Relaxed structures from a DFT study of Mo on Ru's site at the basal ⟨a⟩ edge dislocation in Ru (P63/mmc)

They can include metastable forms and reference structures, such as a clean host or a free molecule. Learned potentials proposed many of the starting structures, and made any amorphous part.

The defect in the dipole's cell (MoRu743), relaxed in PBEsol with the first 500 atoms held:
744
Lattice="41.8698 0 0 0.0729 25.5336 2.3305 0 0 9.3219" pbc="T T T"
Ru 9.901 5.577 0.554
Ru 15.733 1.311 0.733
Ru 7.262 1.406 0.698
Ru 10.095 1.443 0.69
Ru 12.938 1.419 0.696
Ru 16.022 5.474 0.738
Ru 13.245 5.621 0.669
Ru 26.88 0.746 0.822
Ru 29.653 0.678 0.839
Ru 24.102 0.865 0.804
Ru 21.319 1.009 0.784
Ru 18.534 1.159 0.763
Ru 26.981 4.971 0.786
Ru 24.264 5.072 0.781
Ru 21.541 5.201 0.775
Ru 18.815 5.339 0.767
Ru 8.628 3.496 1.405
Ru 11.547 3.532 1.365
Ru 31.076 15.544 1.428
Ru 28.512 15.559 1.446
Ru 20.036 3.173 1.536
Ru 17.249 3.324 1.504
Ru 14.428 3.473 1.461
Ru 25.691 7.139 1.548
Ru 28.376 7.061 1.546
Ru 28.44 11.312 1.517
Ru 25.809 11.398 1.529
Ru 23.187 11.537 1.545
Ru 25.926 15.669 1.498
Ru 23.345 15.846 1.531
Ru 28.304 2.821 1.577
Ru 25.554 2.906 1.566
Ru 22.799 3.031 1.552
Ru 23.013 7.254 1.551
Ru 20.35 7.39 1.56
Ru 17.712 7.539 1.58
Ru 15.136 7.723 1.636
Ru 20.576 11.691 1.563
Ru 17.971 11.848 1.583
Ru 15.368 11.998 1.605
Ru 7.533 12.089 1.621
Ru 10.146 12.115 1.636
Ru 12.755 12.094 1.623
Ru 20.738 16.004 1.55
Ru 18.112 16.15 1.561
Ru 4.835 16.262 1.568
Ru 7.493 16.35 1.574
Ru 15.468 16.273 1.569
Ru 10.153 16.38 1.577
Ru 12.812 16.356 1.575
Ru 12.62 7.874 1.74
Ru 10.159 7.818 1.769
Ru 11.422 5.6 2.842
Ru 8.68 5.588 2.918
Ru 28.592 17.646 2.932
Ru 31.086 17.719 2.886
Ru 33.555 17.657 2.933
Ru 8.665 1.425 3.028
Ru 11.523 1.447 3.008
Ru 14.332 1.374 3.049
Ru 28.467 13.443 3.032
Ru 26.085 17.808 3.018
Ru 36.075 17.835 3.034
Ru 25.491 0.802 3.143
Ru 22.711 0.936 3.125
Ru 19.927 1.083 3.104
Ru 17.135 1.235 3.081
Ru 28.34 4.937 3.118
Ru 25.622 5.018 3.114
Ru 22.904 5.135 3.109
Ru 20.179 5.269 3.102
Ru 17.424 5.408 3.087
Ru 14.637 5.551 3.055
Ru 28.409 9.181 3.082
Ru 25.753 9.265 3.088
Ru 23.11 9.389 3.096
Ru 20.483 9.535 3.108
Ru 17.877 9.694 3.126
Ru 25.853 13.541 3.052
Ru 23.251 13.691 3.074
Ru 20.646 13.848 3.094
Ru 18.035 14.002 3.112
Ru 15.413 14.139 3.127
Ru 7.516 14.218 3.138
Ru 12.781 14.225 3.141
Ru 10.149 14.255 3.145
Ru 23.505 17.998 3.076
Ru 38.666 18.003 3.083
Ru 20.871 18.149 3.099
Ru 41.309 18.143 3.099
Ru 2.106 18.274 3.105
Ru 18.208 18.285 3.106
Ru 4.784 18.389 3.108
Ru 15.529 18.399 3.109
Ru 7.47 18.469 3.11
Ru 10.157 18.503 3.111
Ru 12.845 18.476 3.11
Ru 23.964 22.217 3.147
Ru 21.185 22.365 3.122
Ru 1.918 22.499 3.104
Ru 18.419 22.509 3.104
Ru 4.67 22.621 3.091
Ru 15.664 22.633 3.09
Ru 7.418 22.709 3.08
Ru 10.166 22.745 3.076
Ru 12.916 22.717 3.08
Ru 28.269 0.706 3.165
Ru 15.295 9.866 3.158
Ru 7.577 9.971 3.202
Ru 10.145 9.992 3.228
Ru 12.716 9.982 3.209
Ru 26.804 22.048 3.212
Ru 35.439 22.073 3.187
Ru 29.651 22.044 3.258
Ru 32.563 22.01 3.283
Ru 10.095 3.496 3.707
Ru 12.965 3.523 3.729
Ru 15.847 3.402 3.819
Ru 7.219 3.535 3.766
Ru 29.798 15.538 3.765
Ru 32.359 15.541 3.765
Ru 27.219 15.601 3.803
Ru 24.638 15.758 3.849
Ru 6.004 24.78 3.836
Ru 14.339 24.794 3.835
Ru 8.776 24.852 3.818
Ru 11.563 24.857 3.816
Ru 26.929 2.857 3.902
Ru 24.178 2.965 3.89
Ru 21.42 3.101 3.875
Ru 18.645 3.248 3.851
Ru 27.032 7.095 3.877
Ru 24.351 7.192 3.88
Ru 21.679 7.32 3.885
Ru 19.028 7.463 3.896
Ru 16.419 7.627 3.931
Ru 27.124 11.348 3.852
Ru 24.496 11.463 3.868
Ru 21.881 11.614 3.884
Ru 19.273 11.769 3.903
Ru 16.671 11.926 3.925
Ru 14.065 12.057 3.946
Ru 22.046 15.927 3.871
Ru 19.427 16.079 3.886
Ru 3.511 16.205 3.895
Ru 16.792 16.215 3.895
Ru 6.163 16.311 3.901
Ru 14.141 16.321 3.902
Ru 8.823 16.374 3.906
Ru 11.482 16.376 3.906
Ru 25.163 20.055 3.914
Ru 37.018 20.067 3.911
Ru 22.414 20.2 3.89
Ru 39.795 20.197 3.889
Ru 0.649 20.329 3.881
Ru 19.677 20.339 3.882
Ru 3.369 20.455 3.876
Ru 16.955 20.466 3.876
Ru 6.086 20.557 3.871
Ru 8.803 20.618 3.868
Ru 11.521 20.618 3.868
Ru 14.239 20.567 3.871
Ru 25.485 24.225 3.919
Ru 22.684 24.381 3.895
Ru 19.899 24.53 3.872
Ru 17.116 24.674 3.852
Ru 13.884 7.835 4.021
Ru 8.841 12.116 3.961
Ru 11.449 12.112 3.962
Ru 34.244 19.921 3.964
Ru 28.156 19.956 4.011
Ru 28.278 24.123 3.964
Ru 31.118 24.094 3.968
Ru 8.9 7.882 4.086
Ru 11.399 7.853 4.086
Ru 30.942 19.965 4.109
Ru 10.269 5.571 5.209
Ru 29.826 17.681 5.232
Ru 32.326 17.655 5.23
Ru 13.051 5.58 5.301
Ru 27.34 17.704 5.299
Ru 34.816 17.721 5.333
Ru 21.319 1.009 5.445
Ru 18.533 1.158 5.423
Ru 15.732 1.314 5.398
Ru 7.263 1.408 5.362
Ru 10.099 1.441 5.35
Ru 12.938 1.415 5.354
Ru 26.981 4.971 5.446
Ru 24.264 5.072 5.442
Ru 21.542 5.2 5.436
Ru 18.805 5.34 5.428
Ru 16.055 5.485 5.403
Ru 27.08 9.217 5.416
Ru 24.429 9.324 5.422
Ru 21.794 9.461 5.431
Ru 19.177 9.613 5.447
Ru 29.773 13.424 5.356
Ru 27.157 13.481 5.372
Ru 24.552 13.614 5.393
Ru 21.949 13.77 5.415
Ru 19.341 13.926 5.434
Ru 24.804 17.913 5.388
Ru 37.364 17.922 5.394
Ru 22.193 18.076 5.422
Ru 39.986 18.074 5.423
Ru 0.77 18.21 5.434
Ru 19.542 18.219 5.433
Ru 3.444 18.335 5.437
Ru 16.87 18.346 5.438
Ru 6.126 18.435 5.439
Ru 14.188 18.442 5.44
Ru 8.813 18.493 5.441
Ru 11.502 18.498 5.441
Ru 0.54 22.431 5.442
Ru 19.799 22.439 5.442
Ru 3.295 22.563 5.428
Ru 17.041 22.574 5.428
Ru 6.044 22.671 5.416
Ru 8.793 22.734 5.408
Ru 11.54 22.739 5.406
Ru 14.29 22.681 5.415
Ru 26.879 0.745 5.482
Ru 29.655 0.68 5.501
Ru 24.102 0.865 5.465
Ru 16.585 9.782 5.469
Ru 14.003 9.938 5.516
Ru 16.725 14.076 5.45
Ru 6.198 14.183 5.463
Ru 8.833 14.246 5.474
Ru 14.098 14.19 5.466
Ru 11.465 14.251 5.474
Ru 25.371 22.137 5.498
Ru 36.843 22.145 5.501
Ru 22.573 22.291 5.466
Ru 8.864 9.995 5.552
Ru 11.425 9.997 5.553
Ru 28.251 22.013 5.587
Ru 31.119 22.04 5.611
Ru 33.997 21.997 5.553
Ru 8.654 3.524 6.037
Ru 11.563 3.492 6.06
Ru 14.411 3.491 6.104
Ru 31.078 15.544 6.089
Ru 28.507 15.555 6.109
Ru 10.173 24.868 6.145
Ru 28.303 2.821 6.237
Ru 25.555 2.905 6.227
Ru 22.8 3.03 6.213
Ru 20.034 3.174 6.195
Ru 17.253 3.323 6.17
Ru 25.691 7.139 6.209
Ru 28.375 7.061 6.207
Ru 23.013 7.254 6.212
Ru 20.35 7.39 6.219
Ru 17.717 7.541 6.242
Ru 28.44 11.312 6.177
Ru 25.809 11.4 6.19
Ru 23.187 11.538 6.206
Ru 20.576 11.691 6.224
Ru 17.971 11.849 6.244
Ru 25.928 15.674 6.16
Ru 23.345 15.846 6.192
Ru 20.739 16.005 6.21
Ru 18.112 16.15 6.222
Ru 4.835 16.262 6.229
Ru 7.493 16.349 6.235
Ru 15.468 16.273 6.23
Ru 10.152 16.38 6.238
Ru 12.812 16.356 6.235
Ru 23.795 20.131 6.23
Ru 38.414 20.13 6.224
Ru 21.04 20.27 6.215
Ru 41.158 20.264 6.215
Ru 2.01 20.394 6.209
Ru 18.316 20.404 6.209
Ru 4.727 20.509 6.204
Ru 15.597 20.52 6.204
Ru 7.445 20.594 6.2
Ru 10.162 20.626 6.198
Ru 12.879 20.6 6.2
Ru 24.083 24.305 6.236
Ru 21.291 24.456 6.213
Ru 18.507 24.604 6.193
Ru 4.617 24.726 6.174
Ru 15.727 24.736 6.174
Ru 7.388 24.823 6.159
Ru 12.949 24.831 6.153
Ru 15.139 7.734 6.302
Ru 15.369 11.998 6.266
Ru 7.533 12.088 6.28
Ru 10.145 12.115 6.297
Ru 12.755 12.094 6.286
Ru 26.579 19.988 6.261
Ru 35.618 19.996 6.271
Ru 29.694 24.09 6.309
Ru 32.552 24.109 6.29
Ru 26.886 24.164 6.268
Ru 10.139 7.82 6.431
Ru 12.633 7.89 6.387
Ru 32.526 19.946 6.404
Ru 29.79 19.934 6.478
Ru 8.727 5.606 7.514
Ru 31.066 17.72 7.548
Ru 11.46 5.591 7.553
Ru 33.562 17.645 7.607
Ru 28.604 17.662 7.579
Ru 17.135 1.237 7.741
Ru 8.673 1.441 7.674
Ru 11.529 1.432 7.689
Ru 14.325 1.382 7.705
Ru 14.614 5.551 7.693
Ru 28.409 9.181 7.743
Ru 25.753 9.266 7.749
Ru 28.466 13.443 7.695
Ru 25.854 13.541 7.713
Ru 23.251 13.691 7.735
Ru 26.087 17.817 7.684
Ru 36.074 17.832 7.694
Ru 23.509 18.001 7.739
Ru 38.669 18.001 7.742
Ru 7.418 22.709 7.742
Ru 10.167 22.744 7.737
Ru 12.915 22.716 7.74
Ru 28.265 0.705 7.822
Ru 25.493 0.8 7.807
Ru 22.712 0.935 7.785
Ru 19.926 1.083 7.765
Ru 28.34 4.937 7.779
Ru 25.622 5.018 7.775
Ru 22.904 5.135 7.77
Ru 20.178 5.269 7.763
Ru 17.427 5.41 7.752
Ru 23.109 9.389 7.757
Ru 20.483 9.535 7.768
Ru 17.878 9.694 7.788
Ru 15.296 9.871 7.82
Ru 20.646 13.849 7.755
Ru 18.035 14.002 7.772
Ru 15.413 14.14 7.789
Ru 7.516 14.219 7.8
Ru 12.781 14.225 7.801
Ru 10.149 14.255 7.806
Ru 20.871 18.149 7.758
Ru 41.309 18.143 7.761
Ru 2.105 18.275 7.767
Ru 18.207 18.285 7.767
Ru 4.785 18.389 7.769
Ru 15.53 18.399 7.77
Ru 7.469 18.47 7.771
Ru 10.158 18.503 7.772
Ru 12.845 18.476 7.771
Ru 23.968 22.215 7.813
Ru 21.182 22.366 7.782
Ru 1.919 22.499 7.765
Ru 18.419 22.508 7.765
Ru 4.671 22.622 7.751
Ru 15.664 22.633 7.752
Ru 7.572 9.978 7.861
Ru 10.147 9.992 7.889
Ru 12.711 9.979 7.872
Ru 32.588 22.04 7.914
Ru 26.789 22.065 7.855
Ru 35.429 22.061 7.863
Ru 29.669 22.006 7.952
Ru 7.233 3.523 8.403
Ru 10.09 3.501 8.373
Ru 12.978 3.547 8.415
Ru 29.799 15.545 8.422
Ru 32.359 15.534 8.429
Ru 21.419 3.101 8.536
Ru 18.647 3.249 8.515
Ru 15.836 3.402 8.469
Ru 27.032 7.094 8.539
Ru 24.351 7.193 8.541
Ru 21.679 7.32 8.545
Ru 27.124 11.346 8.514
Ru 24.496 11.464 8.529
Ru 21.881 11.613 8.545
Ru 27.218 15.601 8.463
Ru 24.641 15.761 8.508
Ru 22.045 15.927 8.533
Ru 19.428 16.078 8.547
Ru 39.789 20.197 8.549
Ru 0.649 20.33 8.542
Ru 19.678 20.338 8.543
Ru 3.37 20.455 8.537
Ru 16.956 20.466 8.537
Ru 6.086 20.557 8.532
Ru 8.803 20.615 8.529
Ru 11.521 20.622 8.529
Ru 14.238 20.566 8.532
Ru 19.899 24.531 8.533
Ru 17.116 24.675 8.513
Ru 6.003 24.781 8.498
Ru 8.778 24.85 8.479
Ru 14.338 24.793 8.495
Ru 11.565 24.858 8.479
Ru 26.929 2.857 8.563
Ru 24.178 2.964 8.551
Ru 19.03 7.463 8.559
Ru 16.42 7.631 8.595
Ru 19.273 11.769 8.564
Ru 16.671 11.928 8.587
Ru 8.841 12.112 8.62
Ru 11.449 12.118 8.625
Ru 14.064 12.053 8.607
Ru 3.511 16.204 8.556
Ru 16.792 16.216 8.557
Ru 6.163 16.312 8.562
Ru 14.141 16.32 8.564
Ru 8.823 16.373 8.567
Ru 11.483 16.377 8.567
Ru 27.972 19.916 8.646
Ru 34.109 19.956 8.64
Ru 25.195 20.064 8.578
Ru 37.046 20.061 8.569
Ru 22.405 20.2 8.551
Ru 28.279 24.119 8.621
Ru 31.122 24.092 8.628
Ru 25.484 24.228 8.584
Ru 22.684 24.38 8.554
Ru 13.888 7.837 8.66
Ru 8.905 7.877 8.739
Ru 11.405 7.865 8.753
Ru 31.312 19.96 8.766
Ru 29.821 17.669 9.887
Ru 32.321 17.66 9.899
Ru 29.773 13.418 10.015
Ru 27.158 13.485 10.033
Ru 27.336 17.702 9.981
Ru 34.813 17.72 9.978
Ru 24.803 17.91 10.046
Ru 27.08 9.218 10.076
Ru 24.429 9.323 10.083
Ru 21.794 9.461 10.093
Ru 19.177 9.613 10.107
Ru 16.581 9.779 10.133
Ru 24.551 13.611 10.053
Ru 21.949 13.771 10.076
Ru 19.341 13.926 10.095
Ru 16.725 14.075 10.112
Ru 6.198 14.181 10.124
Ru 8.833 14.248 10.134
Ru 11.465 14.249 10.136
Ru 14.098 14.192 10.126
Ru 37.364 17.924 10.055
Ru 22.192 18.076 10.081
Ru 39.985 18.074 10.086
Ru 0.77 18.21 10.094
Ru 19.542 18.219 10.095
Ru 3.444 18.335 10.098
Ru 16.87 18.346 10.099
Ru 6.126 18.434 10.101
Ru 14.188 18.444 10.101
Ru 8.813 18.495 10.102
Ru 11.502 18.497 10.102
Ru 22.571 22.291 10.124
Ru 0.54 22.431 10.102
Ru 19.8 22.439 10.104
Ru 3.295 22.563 10.089
Ru 17.041 22.575 10.089
Ru 6.044 22.671 10.077
Ru 8.793 22.735 10.068
Ru 11.541 22.739 10.069
Ru 14.289 22.68 10.076
Ru 14.004 9.938 10.177
Ru 8.863 10.001 10.21
Ru 11.424 9.991 10.218
Ru 28.238 21.991 10.223
Ru 33.982 22.011 10.238
Ru 25.381 22.137 10.17
Ru 36.852 22.145 10.153
Ru 31.124 22.035 10.268
Ru 4.617 24.724 10.837
Ru 15.725 24.739 10.833
Ru 7.392 24.823 10.816
Ru 12.953 24.833 10.817
Ru 10.167 24.869 10.807
Ru 26.602 19.988 10.945
Ru 35.639 19.993 10.914
Ru 23.791 20.129 10.887
Ru 38.411 20.131 10.888
Ru 21.041 20.27 10.877
Ru 41.159 20.264 10.876
Ru 2.01 20.394 10.87
Ru 18.316 20.404 10.87
Ru 4.728 20.509 10.865
Ru 15.597 20.52 10.865
Ru 7.445 20.593 10.861
Ru 10.162 20.626 10.859
Ru 12.88 20.6 10.861
Ru 26.892 24.157 10.934
Ru 24.082 24.303 10.898
Ru 21.292 24.456 10.874
Ru 18.506 24.604 10.854
Ru 29.687 24.105 10.951
Ru 32.544 24.093 10.967
Ru 29.75 19.946 11.086
Ru 32.478 19.928 11.131
Ru 4.473 1.298 0.74
Ru 4.176 5.47 0.748
Ru 7.105 5.578 0.68
Ru 32.439 0.684 0.838
Ru 35.214 0.75 0.819
Ru 37.988 0.866 0.803
Ru 40.769 1.005 0.785
Ru 1.679 1.148 0.763
Ru 29.697 4.914 0.788
Ru 32.414 4.919 0.788
Ru 35.13 4.975 0.783
Ru 37.847 5.074 0.78
Ru 40.573 5.198 0.775
Ru 1.434 5.334 0.766
Ru 0.194 3.167 1.536
Ru 2.965 3.31 1.514
Ru 5.79 3.47 1.456
Ru 31.061 7.032 1.545
Ru 33.746 7.064 1.546
Ru 36.428 7.143 1.548
Ru 39.115 7.256 1.549
Ru 31.072 11.28 1.511
Ru 33.705 11.315 1.517
Ru 36.337 11.407 1.53
Ru 38.963 11.544 1.544
Ru 33.65 15.555 1.456
Ru 36.231 15.685 1.505
Ru 38.817 15.851 1.534
Ru 41.43 16 1.55
Ru 31.05 2.79 1.58
Ru 33.8 2.824 1.575
Ru 36.545 2.908 1.565
Ru 39.3 3.03 1.551
Ru 41.788 7.387 1.556
Ru 2.558 7.529 1.574
Ru 5.152 7.698 1.622
Ru 41.579 11.689 1.56
Ru 2.317 11.837 1.58
Ru 4.921 11.984 1.602
Ru 2.19 16.139 1.561
Ru 7.664 7.888 1.708
Ru 5.601 5.536 3.047
Ru 31.077 13.42 3.021
Ru 33.689 13.446 3.037
Ru 36.599 0.803 3.143
Ru 39.378 0.934 3.123
Ru 0.289 1.076 3.104
Ru 3.073 1.222 3.083
Ru 5.877 1.365 3.05
Ru 31.056 4.909 3.118
Ru 33.774 4.939 3.117
Ru 36.49 5.019 3.114
Ru 39.209 5.138 3.109
Ru 0.065 5.263 3.103
Ru 2.805 5.4 3.093
Ru 31.068 9.156 3.078
Ru 33.728 9.186 3.082
Ru 36.384 9.273 3.088
Ru 39.031 9.39 3.096
Ru 41.664 9.535 3.106
Ru 2.405 9.682 3.123
Ru 36.301 13.55 3.053
Ru 38.906 13.694 3.077
Ru 41.515 13.846 3.094
Ru 2.26 13.991 3.11
Ru 4.883 14.128 3.126
Ru 38.25 22.217 3.148
Ru 41.03 22.361 3.119
Ru 31.045 0.667 3.172
Ru 33.829 0.709 3.159
Ru 4.992 9.849 3.15
Ru 4.375 3.386 3.817
Ru 29.756 11.286 3.844
Ru 32.388 11.29 3.843
Ru 34.942 15.609 3.811
Ru 29.678 2.797 3.911
Ru 32.425 2.799 3.909
Ru 35.173 2.86 3.901
Ru 37.927 2.962 3.884
Ru 40.676 3.093 3.87
Ru 1.577 3.238 3.857
Ru 29.718 7.038 3.876
Ru 32.404 7.041 3.876
Ru 35.094 7.098 3.875
Ru 37.774 7.197 3.867
Ru 40.452 7.32 3.871
Ru 1.236 7.456 3.891
Ru 3.861 7.609 3.921
Ru 35.023 11.352 3.854
Ru 37.654 11.477 3.863
Ru 40.27 11.618 3.879
Ru 1.013 11.763 3.9
Ru 3.618 11.914 3.922
Ru 6.225 12.043 3.942
Ru 37.52 15.771 3.851
Ru 40.12 15.926 3.873
Ru 0.873 16.071 3.886
Ru 36.746 24.235 3.92
Ru 39.541 24.379 3.892
Ru 0.451 24.523 3.873
Ru 3.229 24.662 3.855
Ru 6.409 7.809 3.982
Ru 33.953 24.124 3.957
Ru 40.768 1.008 5.445
Ru 1.68 1.148 5.425
Ru 4.473 1.295 5.398
Ru 29.698 4.918 5.45
Ru 32.413 4.915 5.448
Ru 35.13 4.974 5.445
Ru 37.842 5.07 5.436
Ru 40.579 5.194 5.432
Ru 1.428 5.332 5.427
Ru 4.206 5.465 5.406
Ru 6.976 5.611 5.356
Ru 29.738 9.161 5.411
Ru 32.395 9.162 5.41
Ru 35.054 9.224 5.413
Ru 37.704 9.333 5.418
Ru 40.355 9.467 5.426
Ru 1.105 9.606 5.443
Ru 32.38 13.419 5.356
Ru 34.996 13.492 5.375
Ru 37.604 13.617 5.395
Ru 40.21 13.77 5.416
Ru 0.952 13.919 5.433
Ru 3.57 14.062 5.449
Ru 32.441 0.681 5.499
Ru 35.212 0.75 5.481
Ru 37.99 0.868 5.463
Ru 3.706 9.761 5.465
Ru 6.281 9.925 5.505
Ru 39.644 22.289 5.461
Ru 5.78 3.459 6.131
Ru 33.645 15.562 6.115
Ru 31.052 2.79 6.241
Ru 33.797 2.823 6.237
Ru 36.544 2.903 6.23
Ru 39.3 3.039 6.213
Ru 0.195 3.163 6.202
Ru 2.972 3.312 6.17
Ru 31.065 7.032 6.206
Ru 33.741 7.064 6.205
Ru 36.423 7.143 6.213
Mo 39.114 7.254 6.21
Ru 41.794 7.387 6.223
Ru 2.565 7.526 6.232
Ru 31.072 11.28 6.172
Ru 33.704 11.317 6.178
Ru 36.336 11.411 6.194
Ru 38.963 11.531 6.205
Ru 41.58 11.692 6.225
Ru 2.318 11.838 6.241
Ru 36.231 15.682 6.166
Ru 38.818 15.847 6.194
Ru 41.43 15.999 6.212
Ru 2.19 16.139 6.222
Ru 38.147 24.307 6.234
Ru 40.93 24.452 6.213
Ru 1.841 24.593 6.195
Ru 5.148 7.697 6.28
Ru 4.921 11.984 6.263
Ru 35.34 24.164 6.268
Ru 7.671 7.877 6.383
Ru 3.075 1.222 7.744
Ru 5.872 1.363 7.714
Ru 5.58 5.539 7.725
Ru 31.067 9.157 7.74
Ru 33.727 9.184 7.742
Ru 36.387 9.27 7.747
Ru 31.076 13.42 7.682
Ru 33.688 13.445 7.696
Ru 36.302 13.549 7.715
Ru 38.906 13.694 7.736
Ru 31.05 0.666 7.832
Ru 33.824 0.71 7.824
Ru 36.601 0.806 7.802
Ru 39.378 0.937 7.785
Ru 0.287 1.076 7.765
Ru 31.057 4.909 7.78
Ru 33.773 4.94 7.778
Ru 36.493 5.024 7.772
Ru 39.21 5.13 7.777
Ru 0.06 5.268 7.762
Ru 2.809 5.4 7.752
Ru 39.03 9.398 7.763
Ru 41.661 9.529 7.765
Ru 2.406 9.681 7.782
Ru 4.992 9.847 7.812
Ru 41.514 13.844 7.755
Ru 2.26 13.991 7.772
Ru 4.883 14.127 7.786
Ru 38.255 22.22 7.804
Ru 41.027 22.361 7.782
Ru 37.917 2.962 8.549
Ru 40.686 3.094 8.536
Ru 1.578 3.24 8.516
Ru 4.368 3.387 8.487
Ru 29.718 7.039 8.537
Ru 32.404 7.04 8.538
Ru 35.094 7.1 8.539
Ru 37.765 7.196 8.544
Ru 40.461 7.321 8.549
Ru 29.756 11.288 8.504
Ru 32.388 11.287 8.504
Ru 35.022 11.352 8.514
Ru 37.649 11.475 8.529
Ru 40.275 11.62 8.544
Ru 34.939 15.61 8.472
Ru 37.521 15.768 8.513
Ru 40.121 15.926 8.534
Ru 0.873 16.071 8.547
Ru 0.451 24.523 8.534
Ru 3.23 24.662 8.515
Ru 29.677 2.797 8.57
Ru 32.424 2.799 8.571
Ru 35.174 2.861 8.562
Ru 1.238 7.457 8.554
Ru 3.861 7.607 8.583
Ru 1.014 11.761 8.562
Ru 3.619 11.912 8.582
Ru 6.224 12.047 8.604
Ru 33.954 24.127 8.621
Ru 36.746 24.232 8.578
Ru 39.541 24.384 8.555
Ru 6.412 7.811 8.659
Ru 32.38 13.423 10.019
Ru 34.997 13.486 10.035
Ru 29.737 9.16 10.072
Ru 32.396 9.162 10.072
Ru 35.055 9.222 10.075
Ru 37.709 9.33 10.083
Ru 40.35 9.463 10.092
Ru 1.105 9.605 10.104
Ru 3.703 9.763 10.125
Ru 37.604 13.622 10.057
Ru 40.21 13.772 10.078
Ru 0.952 13.918 10.094
Ru 3.57 14.063 10.11
Ru 39.642 22.29 10.123
Ru 6.284 9.923 10.167
Ru 35.345 24.168 10.926
Ru 38.144 24.308 10.895
Ru 40.932 24.452 10.874
Ru 1.841 24.593 10.855
